Relaxed point defects in SrCa3Sn4O12 (Pm)

Each is one defect in a periodic cell, named by the atoms that it adds and removes. Nearby atoms may have rearranged, and its site needn't be the most stable one. Unless it was free, the lattice is the bulk crystal's, which may come from another functional.

One interstitial Sr atom (Ca12O48Sn16Sr5, charge +2), loosely relaxed in r2SCAN:
81
Lattice="-11.1339 0 0.0007 -5.5636 7.9489 -5.6993 -5.5636 -7.9489 -5.6993" pbc="T T T"
Sr -16.716 0.006 -11.269
O -13.598 0.007 -10.87
O -19.239 0.007 -10.761
O -10.245 -1.824 -10.071
O -10.244 1.836 -10.071
O -12.922 -2.487 -9.434
O -18.406 -2.285 -9.38
O -18.403 2.298 -9.382
O -12.918 2.502 -9.438
Ca -9.657 0.007 -9.077
O -16.149 -4.03 -8.474
Ca -14.1 0.005 -8.538
O -16.151 4.041 -8.473
O -10.649 -4.017 -8.439
O -16.598 0.004 -8.36
O -10.651 4.028 -8.437
Sn -16.593 -2.089 -8.312
Sn -11.301 -2.128 -8.259
O -11.744 0.006 -8.266
Sn -16.592 2.097 -8.312
Sn -11.3 2.137 -8.26
Ca -8.352 -3.959 -8.076
Ca -8.353 3.968 -8.078
Ca -13.9 -4.064 -7.959
Ca -13.901 4.074 -7.96
Sr -7.59 0.006 -7.673
O -14.945 -1.723 -7.155
O -9.529 -1.545 -7.225
O -9.528 1.558 -7.223
O -14.943 1.735 -7.155
O -12.329 -5.561 -6.577
O -6.73 -5.533 -6.611
O -6.676 -2.177 -6.622
O -6.677 2.19 -6.622
O -6.728 5.548 -6.61
O -12.328 5.573 -6.574
O -12.253 -2.411 -6.522
O -12.252 2.422 -6.523
O -8.915 -3.924 -5.767
O -8.913 3.936 -5.768
Sr -11.167 0.005 -5.688
O -14.517 -3.986 -5.609
Sr -16.473 0.005 -5.612
O -14.517 3.997 -5.609
Sn -8.399 -5.91 -5.467
Sn -8.397 5.923 -5.468
Sn -13.989 -5.93 -5.419
Sn -13.934 -2.04 -5.401
Sn -8.408 -2.018 -5.408
Sn -13.932 2.05 -5.401
Sn -8.407 2.03 -5.406
Sn -13.988 5.943 -5.418
O -13.586 0.005 -5.252
O -7.903 0.006 -5.28
Ca -11.201 -4.011 -5.156
Ca -11.198 4.022 -5.156
Ca -5.681 -3.945 -5.134
Ca -5.682 3.957 -5.134
O -10.094 -6.075 -4.389
O -10.093 6.087 -4.389
O -4.424 -1.668 -4.201
O -10.008 -1.594 -4.245
O -10.008 1.607 -4.246
O -4.421 1.679 -4.201
O -12.783 -2.47 -3.773
O -7.246 -2.391 -3.766
O -7.243 2.405 -3.767
O -12.781 2.482 -3.774
Ca -8.48 0.003 -2.897
Ca -2.956 0.003 -2.876
Sn -11.177 -1.978 -2.598
Sn -11.176 1.991 -2.598
Sn -5.616 -1.964 -2.549
O -11.776 0.007 -2.542
Sn -5.616 1.975 -2.55
O -6.184 0.006 -2.444
O -9.496 -1.564 -1.45
O -3.929 -1.573 -1.448
O -9.497 1.571 -1.45
O -3.928 1.585 -1.45
Sr -11.26 0.006 -0.146

One interstitial Ca atom (Ca13O48Sn16Sr4, charge +2), loosely relaxed in r2SCAN:
81
Lattice="-11.1339 0 0.0007 -5.5636 7.9489 -5.6993 -5.5636 -7.9489 -5.6993" pbc="T T T"
Sr -16.737 0.006 -11.302
O -19.231 0.007 -10.954
O -13.555 0.006 -10.913
O -10.183 -1.784 -10.072
O -10.181 1.798 -10.071
O -15.62 -1.759 -10.029
O -15.62 1.77 -10.028
O -12.885 -2.437 -9.445
O -18.421 -2.321 -9.435
O -18.42 2.333 -9.438
O -12.882 2.451 -9.448
Ca -9.378 0.006 -9.097
Ca -14.057 0.007 -8.584
O -16.195 -3.986 -8.468
O -10.626 -3.987 -8.453
O -16.198 3.997 -8.471
O -10.624 3.998 -8.453
Sn -11.244 -2.079 -8.277
Sn -16.664 -2.036 -8.315
O -16.896 0.005 -8.31
O -11.635 0.006 -8.303
Sn -16.667 2.046 -8.315
Sn -11.244 2.09 -8.277
Ca -8.342 -3.952 -8.061
Ca -8.34 3.964 -8.061
Ca -13.918 -3.986 -7.999
Ca -13.923 3.995 -7.998
Ca -7.662 0.003 -7.315
O -14.994 -1.648 -7.16
O -9.465 -1.518 -7.204
O -9.463 1.53 -7.204
O -14.994 1.661 -7.161
O -12.313 -5.537 -6.598
O -6.741 -5.507 -6.613
O -12.249 -2.382 -6.554
O -6.726 -2.157 -6.602
O -6.724 2.171 -6.603
O -12.248 2.394 -6.555
O -6.74 5.52 -6.613
O -12.31 5.552 -6.593
O -14.522 -3.963 -5.671
O -8.951 -3.952 -5.735
Sr -11.16 0.008 -5.686
O -14.522 3.976 -5.671
O -8.949 3.964 -5.737
Sr -16.459 0.008 -5.599
Sn -13.984 -5.906 -5.471
Sn -8.401 -5.928 -5.465
Sn -13.984 5.919 -5.468
Sn -8.399 5.94 -5.466
Sn -8.42 -2.058 -5.359
Sn -13.94 -2.024 -5.426
Sn -13.937 2.037 -5.427
Sn -8.419 2.068 -5.361
O -13.58 0.006 -5.239
O -7.921 0.005 -5.16
Ca -11.235 -4.01 -5.143
Ca -5.667 -3.945 -5.139
Ca -11.233 4.02 -5.142
Ca -5.667 3.959 -5.139
O -10.043 -1.63 -4.253
O -10.042 1.645 -4.254
O -4.431 -1.69 -4.215
O -4.425 1.7 -4.213
O -12.802 -2.465 -3.785
O -12.8 2.479 -3.785
O -7.241 2.46 -3.755
O -7.244 -2.447 -3.75
Ca -2.947 0.005 -2.867
Ca -8.478 0.003 -2.836
Sn -11.196 -1.998 -2.596
Sn -5.606 -1.984 -2.558
Sn -11.196 2.009 -2.597
Sn -5.606 1.996 -2.56
O -11.766 0.006 -2.533
O -6.167 0.006 -2.476
O -9.507 -1.602 -1.481
O -9.511 1.607 -1.479
O -3.932 -1.574 -1.449
O -3.931 1.589 -1.449
Sr -11.222 0.006 -0.119

One interstitial Sn atom (Ca12O48Sn17Sr4, charge +4), loosely relaxed in r2SCAN:
81
Lattice="-11.1339 0 0.0007 -5.5636 7.9489 -5.6993 -5.5636 -7.9489 -5.6993" pbc="T T T"
O -19.223 0.005 -11.096
O -13.513 0.006 -10.972
O -10.14 -1.79 -10.075
O -10.135 1.798 -10.071
O -15.606 -1.612 -9.973
O -15.606 1.629 -9.976
O -18.42 -2.422 -9.484
O -18.416 2.435 -9.484
O -12.891 2.397 -9.454
O -12.899 -2.379 -9.448
Ca -9.217 0.001 -9.189
Ca -14.001 0 -8.623
O -16.22 -3.958 -8.476
O -16.217 3.969 -8.469
O -10.617 -3.93 -8.413
O -17.442 0.007 -8.39
O -10.616 3.941 -8.413
Sn -16.721 -2.023 -8.346
Sn -11.244 -2.036 -8.318
O -11.554 0.005 -8.314
Sn -16.718 2.033 -8.346
Sn -11.24 2.046 -8.317
Ca -8.354 -4.059 -8.106
Ca -8.352 4.064 -8.103
Ca -13.94 -3.932 -8.02
Ca -13.935 3.944 -8.023
O -15.09 -1.561 -7.165
O -9.304 -1.401 -7.159
O -9.303 1.414 -7.16
O -15.09 1.566 -7.166
Sn -7.751 0.007 -7.025
O -12.288 -5.542 -6.611
O -6.759 -5.462 -6.624
O -12.228 -2.303 -6.579
O -6.767 -1.934 -6.574
O -6.768 1.948 -6.575
O -12.227 2.313 -6.579
O -6.76 5.472 -6.621
O -12.29 5.551 -6.614
O -9.004 -3.992 -5.754
O -9.007 4.003 -5.75
O -14.489 -3.94 -5.726
O -14.486 3.95 -5.729
Sr -11.201 0.005 -5.62
Sn -8.409 -5.952 -5.468
Sn -13.96 -5.881 -5.507
Sn -13.944 -2.01 -5.461
Sn -13.944 2.019 -5.464
Sn -13.961 5.892 -5.51
Sn -8.411 5.963 -5.467
Sr -16.386 0.005 -5.447
Sn -8.434 -2.165 -5.264
Sn -8.433 2.175 -5.263
Ca -11.292 -3.984 -5.154
O -13.647 0.005 -5.213
Ca -11.295 3.996 -5.155
Ca -5.608 -3.972 -5.123
O -7.911 0.006 -5.055
Ca -5.605 3.98 -5.128
O -4.422 -1.811 -4.216
O -10.039 -1.642 -4.236
O -10.033 1.643 -4.231
O -4.422 1.825 -4.218
O -7.202 -2.55 -3.753
O -12.787 -2.411 -3.818
O -12.783 2.421 -3.822
O -7.203 2.563 -3.751
Ca -8.489 0.007 -2.751
Ca -2.892 0.005 -2.83
Sn -11.202 -2.017 -2.586
Sn -5.596 -2.012 -2.561
O -6.129 0.006 -2.584
Sn -11.201 2.027 -2.588
Sn -5.596 2.024 -2.561
O -11.726 0.005 -2.527
O -9.517 -1.637 -1.484
O -3.928 -1.58 -1.461
O -9.517 1.65 -1.482
O -3.926 1.595 -1.464
Sr -11.194 0.007 -0.124
Sr -5.617 0.007 -0.006

One interstitial Sn atom (Ca12O48Sn17Sr4, charge +2), loosely relaxed in r2SCAN:
81
Lattice="-11.1339 0 0.0007 -5.5636 7.9489 -5.6993 -5.5636 -7.9489 -5.6993" pbc="T T T"
Sr -16.756 0.003 -11.343
O -19.247 -0.011 -10.889
O -13.529 0.005 -10.902
O -15.612 1.738 -10.064
O -15.625 -1.708 -10.009
O -10.18 1.8 -10.028
O -18.361 -2.437 -9.496
O -18.323 2.416 -9.452
O -12.881 2.499 -9.464
O -12.928 -2.466 -9.432
Ca -9.531 -0.086 -9.069
Ca -14.106 -0.046 -8.566
O -16.167 -4.014 -8.516
O -10.654 -4.016 -8.436
O -10.668 4.014 -8.44
Sn -16.681 -2.069 -8.308
Sn -11.309 -2.124 -8.26
O -11.721 -0.001 -8.262
Sn -16.56 2.12 -8.343
Sn -11.282 2.099 -8.265
Ca -8.356 -3.977 -8.072
O -16.727 0.03 -8.148
Ca -8.367 4.004 -8.086
Ca -13.865 4.066 -8.003
Ca -13.933 -4.024 -7.949
Sn -7.593 0.275 -7.484
O -9.596 -1.595 -7.172
O -14.939 1.717 -7.182
O -14.999 -1.734 -7.145
O -9.544 1.622 -7.135
O -6.747 2.17 -6.668
O -12.319 -5.582 -6.592
O -6.724 -5.529 -6.611
O -6.713 -2.27 -6.619
O -6.748 5.502 -6.631
O -12.332 5.589 -6.615
O -12.289 -2.433 -6.54
O -12.248 2.413 -6.527
O -8.946 -3.965 -5.743
Sr -11.191 -0.004 -5.688
O -14.514 3.982 -5.678
O -8.976 3.997 -5.743
O -14.519 -3.996 -5.61
Sr -16.423 -0.038 -5.554
Sn -8.386 -5.933 -5.475
Sn -8.427 -2.042 -5.452
Sn -13.992 5.919 -5.451
Sn -8.402 5.954 -5.464
Sn -13.975 -5.936 -5.421
Sn -13.939 -2.051 -5.413
O -7.857 0.043 -5.361
Sn -13.934 2.044 -5.427
O -13.615 -0.003 -5.255
Sn -8.469 2.116 -5.336
Ca -11.226 -4.022 -5.175
Ca -11.266 4.06 -5.155
Ca -5.682 -3.964 -5.13
Ca -5.656 3.958 -5.13
O -4.669 6.078 -4.383
O -4.391 -1.703 -4.179
O -9.977 -1.557 -4.243
O -10.009 1.55 -4.207
O -4.448 1.73 -4.243
O -12.772 -2.445 -3.785
O -7.245 -2.365 -3.803
O -12.806 2.427 -3.768
O -7.249 2.457 -3.773
Ca -8.493 -0.016 -2.886
Ca -2.928 0.004 -2.869
O -10.549 -3.901 -2.816
Sn -11.172 -1.98 -2.607
Sn -5.617 -1.973 -2.569
Sn -11.183 2.001 -2.59
Sn -5.613 1.984 -2.566
O -11.766 0.003 -2.518
O -6.173 0.012 -2.526
O -9.508 -1.573 -1.463
O -9.499 1.596 -1.454
O -3.927 1.577 -1.463
O -3.949 -1.557 -1.439
Sr -11.207 0.008 -0.13

One interstitial Sn atom (Ca12O48Sn17Sr4, charge +3, atomic moments summing to 0.9 μB), loosely relaxed in r2SCAN:
81
Lattice="-11.1339 0 0.0007 -5.5636 7.9489 -5.6993 -5.5636 -7.9489 -5.6993" pbc="T T T"
Sr -16.749 0.005 -11.367
O -19.23 0.005 -10.977
O -13.514 0.005 -10.947
O -10.179 -1.828 -10.073
O -10.178 1.84 -10.072
O -15.598 -1.659 -9.998
O -15.597 1.669 -9.998
O -18.374 -2.405 -9.478
O -12.893 -2.429 -9.451
O -18.374 2.415 -9.479
O -12.892 2.44 -9.452
Ca -9.422 0.006 -9.159
Ca -14.047 0.004 -8.61
O -16.174 -3.992 -8.493
O -16.174 4.002 -8.493
O -10.635 -3.975 -8.424
O -10.636 3.986 -8.424
Sn -16.664 -2.057 -8.331
Sn -11.261 -2.073 -8.283
O -11.639 0.005 -8.3
Sn -16.663 2.067 -8.332
Sn -11.261 2.083 -8.283
O -17.004 0.005 -8.188
Ca -8.352 -4.002 -8.086
Ca -8.352 4.012 -8.085
Ca -13.91 -3.976 -7.996
Ca -13.91 3.987 -7.996
O -15.018 -1.641 -7.161
O -9.456 -1.503 -7.153
Sn -7.707 0.007 -7.249
O -9.457 1.514 -7.153
O -15.018 1.651 -7.162
O -12.306 -5.56 -6.609
O -6.749 -5.473 -6.624
O -12.244 -2.36 -6.553
O -6.779 -2.063 -6.628
O -6.78 2.073 -6.629
O -12.245 2.371 -6.553
O -6.748 5.483 -6.624
O -12.306 5.572 -6.609
O -14.497 -3.963 -5.687
O -8.993 -3.989 -5.746
Sr -11.195 0.005 -5.658
O -14.497 3.974 -5.687
O -8.994 4 -5.745
Sn -13.97 -5.904 -5.473
Sn -8.399 -5.945 -5.471
Sr -16.389 0.005 -5.544
Sn -13.97 5.914 -5.473
Sn -8.4 5.956 -5.47
Sn -13.937 -2.027 -5.435
Sn -13.937 2.037 -5.436
Sn -8.446 -2.127 -5.326
Sn -8.446 2.138 -5.326
Ca -11.274 -4.015 -5.156
O -13.626 0.005 -5.228
O -7.886 0.005 -5.234
Ca -11.275 4.027 -5.156
Ca -5.634 -3.957 -5.123
Ca -5.634 3.969 -5.123
O -4.433 -1.758 -4.224
O -10.017 -1.59 -4.227
O -10.016 1.6 -4.227
O -4.432 1.769 -4.225
O -7.233 -2.475 -3.766
O -12.789 -2.431 -3.793
O -12.788 2.441 -3.794
O -7.232 2.487 -3.767
Ca -2.915 0.005 -2.851
Ca -8.495 0.004 -2.832
Sn -11.19 -2.002 -2.59
Sn -5.605 -1.989 -2.566
O -6.162 0.006 -2.551
Sn -11.19 2.013 -2.591
Sn -5.605 2 -2.566
O -11.751 0.005 -2.523
O -9.511 -1.599 -1.47
O -3.933 -1.568 -1.458
O -9.511 1.61 -1.47
O -3.932 1.58 -1.458
Sr -11.201 0.006 -0.136

O in place of one Sr atom (Ca12O49Sn16Sr3, charge -2), loosely relaxed in r2SCAN:
80
Lattice="-11.1339 0 0.0007 -5.5636 7.9489 -5.6993 -5.5636 -7.9489 -5.6993" pbc="T T T"
O -19.05 -0.004 -10.975
O -13.592 -0.021 -10.95
O -15.596 -1.693 -9.972
O -15.576 1.648 -9.97
O -10.013 -1.614 -9.909
O -18.387 2.418 -9.587
O -12.845 -2.461 -9.501
O -18.421 -2.415 -9.482
O -9.865 1.484 -9.521
O -12.84 2.435 -9.471
Ca -8.481 -0.11 -8.589
Ca -14.113 -0.017 -8.638
O -16.227 -3.981 -8.474
O -10.651 -3.975 -8.512
O -10.661 3.923 -8.493
O -16.242 3.962 -8.492
Sn -16.759 -2.025 -8.312
Sn -11.221 -1.972 -8.332
Sn -16.773 1.992 -8.339
O -17.29 -0.017 -8.233
Sn -11.3 1.957 -8.194
Ca -13.926 -4.014 -8.081
Ca -8.358 -4.006 -8.057
Ca -8.348 3.922 -8.086
O -11.885 -0.022 -8.028
Ca -13.969 4.006 -8.026
O -15.087 -1.601 -7.171
O -15.098 1.586 -7.169
O -9.549 -1.612 -7.137
O -9.564 1.515 -7.107
O -6.83 -5.4 -6.745
O -6.777 2.349 -6.657
O -6.805 5.395 -6.688
O -12.252 -5.557 -6.627
O -12.32 -2.451 -6.627
O -6.743 -2.361 -6.605
O -12.378 2.478 -6.58
O -12.31 5.549 -6.59
O -14.534 -4.008 -5.697
O -8.969 -4.009 -5.687
Sr -5.591 -0.023 -5.708
O -14.591 3.977 -5.664
O -8.981 3.977 -5.718
Sr -11.089 7.932 -5.706
Sn -13.988 -6.009 -5.61
Sr -11.177 -0.057 -5.599
Sn -8.338 -5.991 -5.486
Sn -13.985 -2.04 -5.474
Sn -8.432 -2.045 -5.463
Sn -8.451 1.999 -5.465
Sn -14.05 5.973 -5.462
Sn -8.367 5.951 -5.492
Sn -14.014 2.011 -5.448
O -13.597 -0.014 -5.255
O -15.997 -6.314 -5.196
Ca -5.704 -4.014 -5.175
O -8.001 -0.02 -5.227
Ca -5.74 3.957 -5.159
Ca -11.262 -3.985 -5.139
Ca -11.259 3.956 -5.106
O -10.146 1.747 -4.355
O -4.493 -1.703 -4.278
O -4.495 1.618 -4.272
O -10.037 -1.706 -4.242
O -7.224 2.443 -3.863
O -12.837 -2.413 -3.797
O -7.278 -2.424 -3.78
O -12.858 2.393 -3.788
Ca -8.458 -0.122 -2.918
Ca -2.917 -0.011 -2.911
Sn -5.626 -2.046 -2.591
O -11.733 -0.012 -2.647
Sn -11.165 1.952 -2.558
Sn -5.62 1.998 -2.614
Sn -11.202 -1.983 -2.536
O -6.169 -0.019 -2.525
O -9.259 1.717 -1.801
O -9.423 -1.723 -1.559
O -3.942 -1.595 -1.492
O -3.936 1.569 -1.488

O in place of one Sr atom (Ca12O49Sn16Sr3, charge -4), loosely relaxed in r2SCAN:
80
Lattice="-11.1339 0 0.0007 -5.5636 7.9489 -5.6993 -5.5636 -7.9489 -5.6993" pbc="T T T"
Sr -16.646 0.002 -11.34
O -19.048 0.001 -11.047
O -13.655 0.002 -10.859
O -15.586 -1.711 -9.921
O -10.003 -1.64 -9.938
O -10.004 1.642 -9.939
O -15.587 1.714 -9.919
O -12.813 -2.42 -9.463
O -18.457 2.36 -9.452
O -12.812 2.424 -9.464
O -18.459 -2.354 -9.45
Ca -8.54 0.002 -8.699
O -10.587 -3.947 -8.467
Ca -14.039 0.001 -8.522
O -10.586 3.951 -8.466
O -16.338 -4.012 -8.424
O -16.338 4.017 -8.426
Sn -16.792 -2.035 -8.29
Sn -11.163 -1.964 -8.304
Sn -16.791 2.039 -8.287
Sn -11.163 1.968 -8.304
O -17.303 0.002 -8.22
Ca -14.04 -3.902 -8.053
O -11.763 0.002 -8.095
Ca -14.039 3.906 -8.052
Ca -8.273 -3.997 -8.011
Ca -8.273 3.999 -8.009
O -15.098 -1.646 -7.171
O -15.096 1.65 -7.172
O -9.49 -1.546 -7.124
O -9.491 1.55 -7.123
O -6.807 -5.448 -6.656
O -6.807 5.453 -6.657
O -12.31 -2.399 -6.614
O -6.739 -2.338 -6.552
O -6.739 2.343 -6.552
O -12.31 2.404 -6.615
O -12.18 -5.537 -6.47
O -12.18 5.541 -6.47
Sr -16.681 0.004 -5.71
O -14.571 -3.953 -5.623
O -8.954 -3.968 -5.642
Sr -11.246 0.004 -5.597
O -14.573 3.957 -5.623
O -8.955 3.973 -5.641
Sn -14.02 -5.958 -5.497
O -13.742 0.003 -5.455
Sn -14.02 5.961 -5.497
Sn -8.362 -5.969 -5.441
Sn -13.985 -2.03 -5.428
Sn -8.422 -1.984 -5.395
Sn -13.985 2.037 -5.428
Sn -8.421 1.989 -5.396
Sn -8.36 5.972 -5.442
Ca -5.713 -3.994 -5.13
O -7.925 0.002 -5.091
Ca -5.713 3.999 -5.131
Ca -11.249 -3.877 -5.029
Ca -11.252 3.88 -5.028
O -10.067 -1.672 -4.24
O -4.504 -1.637 -4.221
O -4.504 1.641 -4.222
O -10.065 1.677 -4.24
O -12.84 -2.484 -3.806
O -7.214 -2.519 -3.783
O -12.84 2.486 -3.806
O -7.213 2.524 -3.783
O -12.155 0.001 -3.243
Ca -3.169 0.003 -2.973
Ca -8.526 0.002 -2.669
Sn -5.647 -2.05 -2.531
Sn -5.647 2.053 -2.532
Sn -11.183 -1.704 -2.436
O -6.153 0.002 -2.435
Sn -11.184 1.708 -2.437
O -9.179 -2.006 -1.669
O -9.178 2.011 -1.669
O -10.552 0.002 -1.461
O -3.928 -1.598 -1.45
O -3.928 1.603 -1.449

O in place of one Sr atom (Ca12O49Sn16Sr3, charge -1, atomic moments summing to 0.9 μB), loosely relaxed in r2SCAN:
80
Lattice="-11.1339 0 0.0007 -5.5636 7.9489 -5.6993 -5.5636 -7.9489 -5.6993" pbc="T T T"
O -19.041 0.008 -10.972
O -13.628 -0.013 -10.947
O -15.601 -1.722 -9.988
O -15.621 1.694 -9.996
O -10.027 -1.598 -9.919
O -10.232 0.98 -9.644
O -12.839 -2.452 -9.5
O -18.425 -2.392 -9.486
O -18.511 2.357 -9.51
O -12.86 2.415 -9.458
Ca -8.409 -0.114 -8.569
Ca -14.136 -0.007 -8.628
O -16.238 -3.989 -8.477
O -10.638 -3.96 -8.521
O -10.646 3.861 -8.54
O -16.272 3.969 -8.493
Sn -16.754 -2.026 -8.32
Sn -11.224 -1.964 -8.317
Sn -16.783 2.002 -8.336
O -17.245 -0.012 -8.239
Ca -13.944 -3.992 -8.118
Ca -8.347 -4.002 -8.063
Sn -11.356 1.953 -8.147
Ca -8.341 3.984 -8.056
O -11.942 -0.032 -7.951
Ca -13.995 4.016 -8.031
O -15.081 -1.619 -7.183
O -9.565 1.538 -7.194
O -15.093 1.614 -7.178
O -9.554 -1.589 -7.143
O -6.784 -5.418 -6.695
O -6.778 2.349 -6.652
O -6.796 5.41 -6.68
O -12.155 -5.539 -6.609
O -12.316 -2.469 -6.619
O -6.755 -2.34 -6.63
O -12.299 5.542 -6.6
O -12.381 2.5 -6.539
O -14.528 -4.024 -5.731
O -8.941 -3.996 -5.7
Sr -16.706 -0.024 -5.71
O -14.588 3.994 -5.662
O -8.978 3.97 -5.71
Sn -13.849 -5.982 -5.648
Sr -11.205 -0.06 -5.559
Sn -8.352 -5.979 -5.49
Sn -13.981 -2.048 -5.483
Sn -8.434 -2.025 -5.478
Sn -8.449 1.999 -5.486
Sn -8.357 5.949 -5.486
Sn -14.045 5.981 -5.47
Sn -14.022 2.022 -5.44
O -7.996 -0.011 -5.264
Ca -5.73 -3.911 -5.177
O -13.634 -0.015 -5.245
Ca -5.734 3.961 -5.152
Ca -11.2 -3.934 -5.135
Ca -11.256 3.976 -5.096
O -15.839 -6.117 -5.001
O -4.516 -1.763 -4.306
O -10.038 -1.726 -4.251
O -4.51 1.641 -4.296
O -10.103 1.714 -4.334
O -12.832 -2.397 -3.8
O -7.27 -2.432 -3.797
O -12.85 2.384 -3.778
O -7.239 2.423 -3.843
Ca -8.453 -0.077 -2.942
Ca -2.9 -0.02 -2.907
O -11.721 -0.006 -2.65
Sn -5.626 -2.06 -2.6
Sn -11.163 1.956 -2.552
Sn -5.597 2.006 -2.632
Sn -11.194 -1.972 -2.527
O -6.15 -0.019 -2.534
O -9.279 1.698 -1.728
O -9.406 -1.704 -1.572
O -3.928 -1.638 -1.514
O -3.905 1.575 -1.513
Sr -5.489 -0.032 -0.028

O in place of one Sr atom (Ca12O49Sn16Sr3, charge -3, atomic moments summing to 0.9 μB), loosely relaxed in r2SCAN:
80
Lattice="-11.1339 0 0.0007 -5.5636 7.9489 -5.6993 -5.5636 -7.9489 -5.6993" pbc="T T T"
Sr -16.664 0.003 -11.341
O -19.078 0.002 -11.046
O -13.621 0.002 -10.892
O -15.579 -1.683 -9.919
O -10.014 -1.649 -9.939
O -15.578 1.688 -9.919
O -10.015 1.652 -9.939
O -12.82 -2.43 -9.464
O -12.819 2.434 -9.465
O -18.436 -2.354 -9.446
O -18.436 2.358 -9.447
Ca -8.538 0.002 -8.688
Ca -14.053 0.001 -8.569
O -10.612 -3.952 -8.459
O -10.612 3.957 -8.459
O -16.284 -3.987 -8.443
O -16.284 3.991 -8.442
Sn -16.77 -2.013 -8.279
Sn -11.175 -1.963 -8.307
Sn -16.77 2.017 -8.28
Sn -11.175 1.967 -8.307
O -17.312 0.002 -8.205
O -11.773 0.002 -8.089
Ca -8.31 -3.966 -8.015
Ca -13.991 -3.936 -8.025
Ca -13.99 3.939 -8.025
Ca -8.31 3.97 -8.015
O -15.081 -1.61 -7.149
O -9.493 -1.558 -7.129
O -15.081 1.614 -7.149
O -9.493 1.561 -7.129
O -6.81 -5.416 -6.666
O -6.811 5.421 -6.666
O -12.304 -2.402 -6.608
O -6.726 -2.343 -6.552
O -6.726 2.348 -6.553
O -12.304 2.407 -6.608
O -12.22 -5.539 -6.496
O -12.219 5.543 -6.496
O -8.958 -3.972 -5.651
Sr -5.561 0.002 -5.689
O -8.958 3.977 -5.651
O -14.559 -3.949 -5.624
Sr -11.191 0.002 -5.617
O -14.559 3.953 -5.623
Sn -14.018 -5.95 -5.47
Sn -14.018 5.954 -5.47
Sn -8.357 -5.968 -5.447
Sn -13.971 -2.02 -5.424
Sn -8.416 -1.997 -5.409
Sn -13.971 2.024 -5.424
Sn -8.416 2.002 -5.409
Sn -8.357 5.973 -5.447
O -13.654 0.002 -5.329
Ca -5.705 -3.991 -5.119
Ca -11.243 -3.917 -5.064
O -7.957 0.002 -5.11
Ca -11.243 3.921 -5.065
Ca -5.706 3.996 -5.119
O -10.056 -1.679 -4.234
O -4.482 -1.635 -4.21
O -4.482 1.64 -4.21
O -10.056 1.684 -4.235
O -12.817 -2.5 -3.795
O -7.225 -2.491 -3.778
O -12.817 2.503 -3.795
O -7.225 2.496 -3.778
O -12.081 0.002 -3.191
Ca -3.148 0.002 -2.934
Ca -8.543 0.002 -2.733
Sn -5.645 -2.039 -2.537
Sn -11.19 -1.863 -2.484
O -6.167 0.002 -2.458
Sn -11.19 1.867 -2.484
Sn -5.645 2.044 -2.537
O -9.245 -1.941 -1.63
O -10.783 0.002 -1.558
O -9.245 1.945 -1.629
O -3.943 -1.592 -1.44
O -3.943 1.597 -1.44

O in place of one Sr atom (Ca12O49Sn16Sr3, charge +1, atomic moments summing to 0.9 μB), loosely relaxed in r2SCAN:
80
Lattice="-11.1339 0 0.0007 -5.5636 7.9489 -5.6993 -5.5636 -7.9489 -5.6993" pbc="T T T"
O -18.978 0.002 -10.971
O -13.675 0.002 -10.883
O -10.679 0.003 -10.605
O -15.581 -1.708 -9.984
O -10.083 -1.193 -9.985
O -10.087 1.196 -9.99
O -15.581 1.712 -9.983
O -12.814 -2.434 -9.5
O -18.487 -2.337 -9.481
O -18.487 2.341 -9.481
O -12.814 2.438 -9.5
O -10.611 -3.873 -8.575
O -10.61 3.877 -8.575
O -16.263 -3.979 -8.491
Ca -14.134 0.002 -8.535
Ca -8.349 0.003 -8.51
O -16.262 3.984 -8.49
Sn -16.768 -2.019 -8.315
Sn -16.768 2.023 -8.314
Sn -11.276 -1.951 -8.238
O -17.179 0.002 -8.241
Sn -11.276 1.955 -8.238
Ca -13.97 -4.005 -8.068
Ca -8.329 -3.984 -8.059
Ca -13.97 4.009 -8.067
Ca -8.328 3.988 -8.059
O -11.886 0.002 -8.027
O -15.082 -1.673 -7.171
O -9.546 -1.569 -7.207
O -9.547 1.573 -7.207
O -15.083 1.677 -7.171
O -6.751 -5.438 -6.651
O -6.75 5.442 -6.65
O -12.23 -5.515 -6.609
O -12.356 -2.469 -6.595
O -6.778 -2.336 -6.645
O -6.778 2.341 -6.645
O -12.355 2.473 -6.595
O -12.23 5.52 -6.609
O -8.964 -3.96 -5.703
Sr -5.559 0.003 -5.687
O -8.965 3.965 -5.703
Sn -13.927 -6.005 -5.558
O -14.583 -4.065 -5.63
Sr -11.23 0.002 -5.557
O -14.583 4.069 -5.63
Sn -13.928 6.01 -5.558
Sn -8.35 -5.911 -5.487
Sn -8.447 -1.994 -5.481
Sn -8.447 1.999 -5.481
Sn -8.349 5.915 -5.488
Sn -14.002 -2.052 -5.448
Sn -14.001 2.057 -5.449
O -13.66 0.002 -5.28
O -7.991 0.002 -5.294
Ca -5.747 -3.893 -5.179
Ca -5.747 3.897 -5.179
Ca -11.238 -3.923 -5.121
Ca -11.239 3.928 -5.121
O -10.06 -1.696 -4.278
O -4.51 -1.716 -4.292
O -10.06 1.7 -4.278
O -4.509 1.72 -4.291
O -12.835 -2.402 -3.79
O -7.258 -2.417 -3.809
O -12.835 2.406 -3.79
O -7.257 2.421 -3.809
Ca -8.445 0.003 -2.944
Ca -2.93 0.002 -2.935
O -11.76 0.002 -2.656
Sn -5.607 -2.043 -2.611
Sn -5.607 2.047 -2.611
Sn -11.184 -1.943 -2.54
O -6.123 0.002 -2.529
Sn -11.184 1.947 -2.54
O -9.379 -1.672 -1.592
O -9.379 1.677 -1.592
O -3.903 -1.613 -1.496
O -3.903 1.617 -1.495
Sr -5.484 0.002 -0.043
